Relaxed structures: Pm-3m SrTl(100) on R3m GeTe(11-20)

9 cells of SrTl(100) on 6 of GeTe(11-20), with [010] along [5-501]; the film is strained by +4.7% and +1.5% in the plane and −2.7% along its normal. The learned potential PET-MAD placed the film on the substrate, for up to three pairs of terminations. DFT then relaxed up to 6 Å on each side of the interface, with the rest of the substrate held and the rest of the film rigid, and the same atoms of each slab alone.

The interface (66 Ge, 27 Sr, 66 Te and 27 Tl atoms), relaxed in r2SCAN+rVV10:
186
Lattice="-3.7575 12.0039 0 -12.9585 0 0 0 0 48" pbc="T T F"
Te -13.173 2.761 7.348
Te -8.854 2.761 7.348
Te -4.534 2.761 7.348
Te -12.892 8.762 7.348
Te -8.573 8.762 7.348
Te -4.253 8.762 7.348
Ge -8.939 0.068 7.617
Ge -4.619 0.068 7.617
Ge -0.3 0.068 7.617
Ge -12.977 6.07 7.617
Ge -8.658 6.07 7.617
Ge -4.338 6.07 7.617
Ge -10.879 2.937 9.228
Ge -6.559 2.937 9.228
Ge -2.24 2.937 9.228
Ge -14.917 8.939 9.228
Ge -10.598 8.939 9.228
Ge -6.278 8.939 9.228
Te -10.875 5.783 9.421
Te -6.555 5.783 9.421
Te -2.236 5.783 9.421
Te -14.913 11.785 9.421
Te -10.594 11.785 9.421
Te -6.274 11.785 9.421
Te -13.136 2.795 11.614
Te -8.817 2.795 11.614
Te -4.497 2.795 11.614
Te -12.855 8.796 11.614
Te -8.536 8.796 11.614
Te -4.216 8.796 11.614
Ge -8.726 0.078 11.693
Ge -4.406 0.078 11.693
Ge -0.087 0.078 11.693
Ge -12.764 6.08 11.693
Ge -8.445 6.08 11.693
Ge -4.125 6.08 11.693
Ge -10.677 2.988 13.678
Ge -6.358 2.988 13.678
Ge -2.038 2.988 13.678
Te -10.825 5.795 13.678
Te -6.506 5.795 13.678
Te -2.186 5.795 13.678
Ge -14.716 8.99 13.678
Ge -10.396 8.99 13.678
Ge -6.077 8.99 13.678
Te -14.864 11.797 13.678
Te -10.544 11.797 13.678
Te -6.225 11.797 13.678
Te -13.126 2.794 15.766
Te -8.806 2.794 15.766
Te -4.487 2.794 15.766
Ge -12.696 5.989 15.766
Ge -8.377 5.989 15.766
Ge -4.057 5.989 15.766
Te -12.845 8.796 15.766
Te -8.525 8.796 15.766
Te -4.206 8.796 15.766
Ge -12.415 11.991 15.766
Ge -8.096 11.991 15.766
Ge -3.776 11.991 15.766
Ge -10.677 2.988 17.855
Ge -6.358 2.988 17.855
Ge -2.038 2.988 17.855
Te -10.825 5.795 17.855
Te -6.506 5.795 17.855
Te -2.186 5.795 17.855
Ge -14.716 8.99 17.855
Ge -10.396 8.99 17.855
Ge -6.077 8.99 17.855
Te -14.864 11.797 17.855
Te -10.544 11.797 17.855
Te -6.225 11.797 17.855
Te -13.126 2.794 19.943
Te -8.806 2.794 19.943
Te -4.487 2.794 19.943
Ge -12.696 5.989 19.943
Ge -8.377 5.989 19.943
Ge -4.057 5.989 19.943
Te -12.845 8.796 19.943
Te -8.525 8.796 19.943
Te -4.206 8.796 19.943
Ge -12.415 11.991 19.943
Ge -8.096 11.991 19.943
Ge -3.776 11.991 19.943
Ge -10.677 2.988 22.031
Ge -6.358 2.988 22.031
Ge -2.038 2.988 22.031
Te -10.825 5.795 22.031
Te -6.506 5.795 22.031
Te -2.186 5.795 22.031
Ge -14.716 8.99 22.031
Ge -10.396 8.99 22.031
Ge -6.077 8.99 22.031
Te -14.864 11.797 22.031
Te -10.544 11.797 22.031
Te -6.225 11.797 22.031
Ge -12.595 11.93 23.95
Ge -4.415 -0.001 24.018
Ge -8.34 5.906 24.142
Ge -12.872 6.001 24.114
Te -12.946 8.784 24.131
Te -8.548 8.761 24.059
Ge -3.805 11.955 24.115
Te -13.069 2.77 24.209
Te -8.786 2.777 24.171
Te -4.459 2.815 24.158
Te -4.323 8.817 24.229
Ge -4.236 5.982 24.299
Ge -10.672 8.786 25.823
Te -10.69 11.604 25.932
Ge -10.875 2.925 26.048
Te -10.854 5.711 26.108
Te -2.178 5.883 26.142
Ge -6.327 3.098 26.206
Te -6.524 5.788 26.236
Ge -6.292 9.054 26.177
Te -6.515 11.82 26.244
Ge -2.113 3.136 26.307
Te -15.018 11.791 26.453
Ge -15.168 9.051 27
Ge -12.666 11.558 27.783
Ge -4.57 9.378 27.945
Te -13.059 3.238 28.422
Ge -12.057 5.836 28.521
Sr -5.338 0.224 28.63
Te -4.282 3.236 28.667
Te -10.177 8.673 28.774
Ge -5.133 11.712 28.788
Te -8.616 2.095 28.864
Sr -2.34 5.846 29.422
Ge -9.625 6.064 29.536
Te -5.239 7.391 29.734
Te -14.362 9.05 29.683
Sr -6.806 4.543 30.219
Ge -6.874 11.235 30.419
Sr -2.013 2.127 30.883
Sr -10.96 3.417 30.869
Sr -13.009 11.636 31.023
Sr -8.026 8.52 31.065
Sr -12.049 7.539 31.221
Sr -4.021 9.997 31.236
Tl -9.405 5.9 32.741
Tl -13.573 4.816 32.835
Tl -12.124 0.858 33.031
Tl -4.297 3.849 32.986
Tl -8.387 2.298 33.103
Tl -5.476 7.194 33.052
Tl -6.881 11.423 33.058
Tl -10.742 10.141 33.207
Tl -14.468 8.932 33.323
Sr -5.667 0.937 34.708
Sr -1.775 2.194 34.897
Sr -10.935 3.58 34.904
Sr -6.975 4.841 34.882
Sr -2.892 6.244 34.913
Sr -8.156 8.772 34.921
Sr -11.961 7.414 34.972
Sr -4.281 10.179 34.989
Sr -13.304 11.616 34.98
Tl -12.136 0.869 36.904
Tl -8.234 2.203 36.904
Tl -4.332 3.537 36.904
Tl -13.388 4.871 36.904
Tl -9.486 6.204 36.904
Tl -5.584 7.538 36.904
Tl -14.641 8.872 36.904
Tl -10.739 10.206 36.904
Tl -6.837 11.539 36.904
Sr -5.658 0.866 38.821
Sr -1.756 2.199 38.821
Sr -10.812 3.533 38.821
Sr -6.91 4.867 38.821
Sr -3.008 6.201 38.821
Sr -12.065 7.534 38.821
Sr -8.163 8.868 38.821
Sr -4.261 10.202 38.821
Sr -13.317 11.536 38.821
Tl -12.136 0.86 40.659
Tl -8.234 2.193 40.659
Tl -4.332 3.527 40.659
Tl -13.389 4.861 40.659
Tl -9.487 6.195 40.659
Tl -5.585 7.528 40.659
Tl -14.641 8.862 40.659
Tl -10.739 10.196 40.659
Tl -6.837 11.53 40.659

The strained slab of Pm-3m SrTl(100) alone (27 Sr and 27 Tl atoms), relaxed in r2SCAN+rVV10:
54
Lattice="-3.7575 12.0039 0 -12.9585 0 0 0 0 23.04" pbc="T T F"
Sr -5.846 0.945 6.778
Sr -1.945 2.278 6.78
Sr -11.002 3.612 6.777
Sr -7.099 4.946 6.779
Sr -3.197 6.279 6.778
Sr -12.254 7.614 6.778
Sr -8.351 8.946 6.778
Sr -4.45 10.282 6.778
Sr -13.506 11.614 6.778
Tl -12.325 0.945 8.521
Tl -8.424 2.279 8.518
Tl -4.522 3.612 8.521
Tl -13.578 4.947 8.519
Tl -9.678 6.279 8.518
Tl -5.774 7.614 8.52
Tl -14.832 8.947 8.519
Tl -10.928 10.281 8.518
Tl -7.028 11.614 8.52
Sr -5.848 0.945 10.585
Sr -1.945 2.278 10.585
Sr -11.002 3.611 10.585
Sr -7.101 4.946 10.585
Sr -3.198 6.279 10.585
Sr -12.254 7.613 10.585
Sr -8.353 8.947 10.585
Sr -4.45 10.28 10.585
Sr -13.506 11.614 10.585
Tl -12.327 0.945 12.596
Tl -8.425 2.279 12.596
Tl -4.523 3.613 12.596
Tl -13.579 4.947 12.596
Tl -9.677 6.28 12.596
Tl -5.775 7.614 12.596
Tl -14.832 8.948 12.596
Tl -10.93 10.282 12.596
Tl -7.028 11.615 12.596
Sr -5.848 0.942 14.512
Sr -1.946 2.275 14.512
Sr -11.003 3.609 14.512
Sr -7.101 4.943 14.512
Sr -3.199 6.277 14.512
Sr -12.255 7.61 14.512
Sr -8.353 8.944 14.512
Sr -4.451 10.278 14.512
Sr -13.508 11.612 14.512
Tl -12.327 0.936 16.35
Tl -8.425 2.269 16.35
Tl -4.523 3.603 16.35
Tl -13.579 4.937 16.35
Tl -9.677 6.271 16.35
Tl -5.775 7.604 16.35
Tl -14.832 8.938 16.35
Tl -10.93 10.272 16.35
Tl -7.028 11.606 16.35

The interface (66 Ge, 27 Sr, 66 Te and 27 Tl atoms), relaxed in r2SCAN+rVV10:
186
Lattice="-3.7575 12.0039 0 -12.9585 0 0 0 0 46.08" pbc="T T F"
Te -13.173 2.761 6.735
Te -8.854 2.761 6.735
Te -4.534 2.761 6.735
Te -12.892 8.762 6.735
Te -8.573 8.762 6.735
Te -4.253 8.762 6.735
Ge -8.939 0.068 7.005
Ge -4.619 0.068 7.005
Ge -0.3 0.068 7.005
Ge -12.977 6.07 7.005
Ge -8.658 6.07 7.005
Ge -4.338 6.07 7.005
Ge -10.879 2.937 8.616
Ge -6.559 2.937 8.616
Ge -2.24 2.937 8.616
Ge -14.917 8.939 8.616
Ge -10.598 8.939 8.616
Ge -6.278 8.939 8.616
Te -10.875 5.783 8.809
Te -6.555 5.783 8.809
Te -2.236 5.783 8.809
Te -14.913 11.785 8.809
Te -10.594 11.785 8.809
Te -6.274 11.785 8.809
Te -13.136 2.795 11.002
Te -8.817 2.795 11.002
Te -4.497 2.795 11.002
Te -12.855 8.796 11.002
Te -8.536 8.796 11.002
Te -4.216 8.796 11.002
Ge -8.726 0.078 11.081
Ge -4.406 0.078 11.081
Ge -0.087 0.078 11.081
Ge -12.764 6.08 11.081
Ge -8.445 6.08 11.081
Ge -4.125 6.08 11.081
Ge -10.677 2.988 13.065
Ge -6.358 2.988 13.065
Ge -2.038 2.988 13.065
Te -10.825 5.795 13.065
Te -6.506 5.795 13.065
Te -2.186 5.795 13.065
Ge -14.716 8.99 13.065
Ge -10.396 8.99 13.065
Ge -6.077 8.99 13.065
Te -14.864 11.797 13.065
Te -10.544 11.797 13.065
Te -6.225 11.797 13.065
Te -13.126 2.794 15.154
Te -8.806 2.794 15.154
Te -4.487 2.794 15.154
Ge -12.696 5.989 15.154
Ge -8.377 5.989 15.154
Ge -4.057 5.989 15.154
Te -12.845 8.796 15.154
Te -8.525 8.796 15.154
Te -4.206 8.796 15.154
Ge -12.415 11.991 15.154
Ge -8.096 11.991 15.154
Ge -3.776 11.991 15.154
Ge -10.677 2.988 17.242
Ge -6.358 2.988 17.242
Ge -2.038 2.988 17.242
Te -10.825 5.795 17.242
Te -6.506 5.795 17.242
Te -2.186 5.795 17.242
Ge -14.716 8.99 17.242
Ge -10.396 8.99 17.242
Ge -6.077 8.99 17.242
Te -14.864 11.797 17.242
Te -10.544 11.797 17.242
Te -6.225 11.797 17.242
Te -13.126 2.794 19.33
Te -8.806 2.794 19.33
Te -4.487 2.794 19.33
Ge -12.696 5.989 19.33
Ge -8.377 5.989 19.33
Ge -4.057 5.989 19.33
Te -12.845 8.796 19.33
Te -8.525 8.796 19.33
Te -4.206 8.796 19.33
Ge -12.415 11.991 19.33
Ge -8.096 11.991 19.33
Ge -3.776 11.991 19.33
Ge -10.677 2.988 21.419
Ge -6.358 2.988 21.419
Ge -2.038 2.988 21.419
Te -10.825 5.795 21.419
Te -6.506 5.795 21.419
Te -2.186 5.795 21.419
Ge -14.716 8.99 21.419
Ge -10.396 8.99 21.419
Ge -6.077 8.99 21.419
Te -14.864 11.797 21.419
Te -10.544 11.797 21.419
Te -6.225 11.797 21.419
Ge -4.327 0.009 23.524
Te -8.844 2.79 23.502
Te -4.416 2.802 23.529
Ge -12.707 5.983 23.509
Ge -4.076 5.98 23.517
Te -12.819 8.811 23.498
Te -4.182 8.817 23.527
Ge -12.557 11.957 23.464
Te -13.182 2.79 23.555
Ge -8.333 5.992 23.644
Te -8.49 8.795 23.55
Ge -3.89 11.974 23.618
Te -10.571 11.826 25.441
Ge -10.776 3.002 25.486
Ge -2.216 2.998 25.513
Te -10.79 5.83 25.507
Te -2.13 5.808 25.513
Ge -10.497 9.01 25.535
Ge -6.142 9.057 25.526
Ge -14.707 9.024 25.587
Te -6.208 11.825 25.602
Ge -6.363 2.967 25.748
Te -14.886 11.819 25.717
Te -6.429 5.807 25.797
Ge -8.79 0.237 27.304
Te -8.749 2.944 27.388
Ge -3.811 6.139 27.655
Te -12.737 8.776 27.672
Te -4.133 8.847 27.656
Te -8.725 8.93 27.739
Te -4.651 2.356 27.875
Ge -12.11 6.143 27.933
Te -13.582 2.951 28.178
Ge -1.097 0.198 28.252
Ge -9.353 11.54 28.33
Ge -7.261 5.945 28.478
Tl -14.476 5.92 29.415
Tl -11.648 1.03 29.549
Tl -9.868 6.666 29.492
Tl -5.109 4.547 29.716
Tl -6.292 8.429 29.706
Tl -14.932 9.727 29.654
Tl -11.679 11.136 29.863
Tl -7.076 11.765 29.899
Tl -8.934 2.47 30.28
Sr -2.296 2.792 31.113
Sr -11.646 4.239 31.132
Sr -5.977 1.469 31.314
Sr -8.888 9.452 31.446
Sr -12.63 8.122 31.493
Sr -4.596 10.805 31.644
Sr -7.578 5.495 31.659
Sr -3.638 6.873 31.663
Sr -13.863 12.002 32.049
Tl -3.536 0.188 33.39
Tl -12.789 1.614 33.38
Tl -13.973 5.373 33.441
Tl -4.889 4.091 33.522
Tl -8.761 2.833 33.63
Tl -10.114 6.771 33.558
Tl -6.171 8.158 33.595
Tl -11.215 10.781 33.649
Tl -15.2 9.364 33.679
Sr -10.113 0.118 35.474
Sr -6.211 1.452 35.474
Sr -2.309 2.786 35.474
Sr -11.366 4.12 35.474
Sr -7.464 5.453 35.474
Sr -3.562 6.787 35.474
Sr -12.618 8.121 35.474
Sr -8.716 9.455 35.474
Sr -4.814 10.789 35.474
Tl -3.634 0.118 37.56
Tl -12.691 1.451 37.56
Tl -8.789 2.785 37.56
Tl -4.887 4.119 37.56
Tl -13.943 5.453 37.56
Tl -10.041 6.787 37.56
Tl -6.139 8.12 37.56
Tl -15.196 9.454 37.56
Tl -11.294 10.788 37.56
Sr -10.114 0.115 39.325
Sr -6.213 1.448 39.325
Sr -2.311 2.782 39.325
Sr -11.367 4.116 39.325
Sr -7.465 5.45 39.325
Sr -3.563 6.783 39.325
Sr -12.619 8.117 39.325
Sr -8.718 9.451 39.325
Sr -4.816 10.785 39.325

The strained slab of Pm-3m SrTl(100) alone (27 Sr and 27 Tl atoms), relaxed in r2SCAN+rVV10:
54
Lattice="-3.7575 12.0039 0 -12.9585 0 0 0 0 23.04" pbc="T T F"
Tl -8.976 2.509 6.824
Tl -4.655 4.205 6.82
Tl -14.146 5.358 6.82
Tl -9.83 7.062 6.824
Tl -14.971 9.7 6.791
Tl -7.588 11.879 6.794
Tl -12.398 1.408 6.877
Tl -6.409 8.167 6.874
Tl -11.283 10.789 6.985
Sr -11.359 4.206 8.543
Sr -7.445 5.366 8.541
Sr -3.592 6.933 8.545
Sr -6.191 1.519 8.614
Sr -2.254 2.638 8.55
Sr -12.616 8.053 8.613
Sr -4.802 10.787 8.578
Sr -10.052 0.089 8.82
Sr -8.756 9.486 8.819
Tl -12.684 1.448 10.546
Tl -4.84 4.134 10.487
Tl -13.968 5.438 10.487
Tl -6.125 8.123 10.543
Tl -3.608 0.13 10.575
Tl -8.772 2.842 10.565
Tl -10.034 6.731 10.565
Tl -15.199 9.442 10.574
Tl -11.284 10.787 10.623
Sr -10.103 0.117 12.553
Sr -6.201 1.451 12.553
Sr -2.299 2.785 12.553
Sr -11.356 4.119 12.553
Sr -7.454 5.452 12.553
Sr -3.552 6.786 12.553
Sr -12.608 8.12 12.553
Sr -8.706 9.454 12.553
Sr -4.804 10.788 12.553
Tl -3.624 0.117 14.639
Tl -12.681 1.45 14.639
Tl -8.779 2.784 14.639
Tl -4.877 4.118 14.639
Tl -13.933 5.452 14.639
Tl -10.031 6.786 14.639
Tl -6.129 8.119 14.639
Tl -15.186 9.453 14.639
Tl -11.284 10.787 14.639
Sr -10.104 0.114 16.404
Sr -6.202 1.447 16.404
Sr -2.3 2.781 16.404
Sr -11.357 4.115 16.404
Sr -7.455 5.449 16.404
Sr -3.553 6.782 16.404
Sr -12.609 8.116 16.404
Sr -8.707 9.45 16.404
Sr -4.805 10.784 16.404
